Relaxed structures from a DFT study of the aqueous cleavage of the Si-O bond of Si(OH)3-OSiH3 (a cluster model of SiO2) by water; 1 further explicit water

They can include metastable forms and fragments. Learned potentials proposed many of the starting structures.

The reactants' complex (10 H, 6 O and 2 Si atoms, singlet), relaxed in B3LYP-D4 in a continuum of water:
18
pbc="F F F"
O -1.535 -0.732 -1.147
Si -0.271 -1.573 -0.539
O -0.256 -3.06 -1.211
O -0.393 -1.849 1.063
O 1.109 -0.771 -0.877
Si 2.144 0.464 -0.548
O -1.524 1.776 -0.012
O -0.552 0.549 2.307
H -1.619 0.202 -0.839
H -0.219 -3.141 -2.175
H -0.434 -1.031 1.625
H 3.318 0.327 -1.44
H 2.578 0.399 0.869
H 1.475 1.764 -0.797
H -0.903 2.387 -0.441
H -2.357 2.27 0.063
H 0.315 0.916 2.536
H -0.877 1.103 1.562

The products' complex (10 H, 6 O and 2 Si atoms, singlet), relaxed in B3LYP-D4 in a continuum of water:
18
pbc="F F F"
O -2.953 -2.012 0.504
Si -1.628 -1.112 0.173
O -1.867 -0.069 -1.077
O -0.489 -2.227 -0.174
O 1.037 1.134 0.816
Si 1.06 2.553 -0.048
O 2.051 -1.155 -0.228
O -1.266 -0.18 1.462
H -3.799 -1.56 0.64
H -1.973 -0.436 -1.968
H 0.445 -1.917 -0.234
H 0.068 3.44 0.597
H 0.691 2.314 -1.465
H 2.405 3.178 -0.001
H 1.517 0.348 0.448
H 2.717 -1.617 0.308
H -0.465 0.389 1.355
H 2.449 -1.071 -1.11

An intermediate (10 H, 6 O and 2 Si atoms, singlet), relaxed in B3LYP-D4 in a continuum of water:
18
pbc="F F F"
O 0.618 -0.054 2.157
Si -0.568 -0.423 1.03
O -0.859 -1.958 1.777
O -2.186 0.007 1.147
O -0.183 0.984 0.104
Si 1.063 2.032 0.019
O -0.068 -1.343 -0.443
O 0.592 -0.33 -2.688
H 0.698 -0.715 2.861
H -1.722 -2.346 1.578
H -2.372 0.861 0.731
H 2.375 1.343 -0.108
H 0.869 2.881 -1.185
H 1.123 2.927 1.205
H -0.113 -2.313 -0.458
H 0.183 -0.936 -1.354
H 0.581 -0.979 -3.41
H -0.032 0.363 -2.962

An intermediate (10 H, 6 O and 2 Si atoms, singlet), relaxed in B3LYP-D4 in a continuum of water:
18
pbc="F F F"
O 1.709 2.257 -0.559
Si 0.729 0.914 -0.144
O -0.43 1.243 -1.295
O 0.436 1.293 1.456
O -0.491 -0.607 0.332
Si -1.489 -0.707 1.682
O -0.789 -2.382 -1.543
O 1.817 -0.314 -0.451
H 2.514 2.379 -0.036
H -0.203 2.008 -1.845
H 0.738 2.171 1.73
H -2.336 0.498 1.794
H -2.344 -1.893 1.433
H -0.693 -0.921 2.907
H -0.608 -1.293 -0.403
H 0.077 -2.633 -1.904
H -1.275 -2.015 -2.299
H 2.638 0.002 -0.856
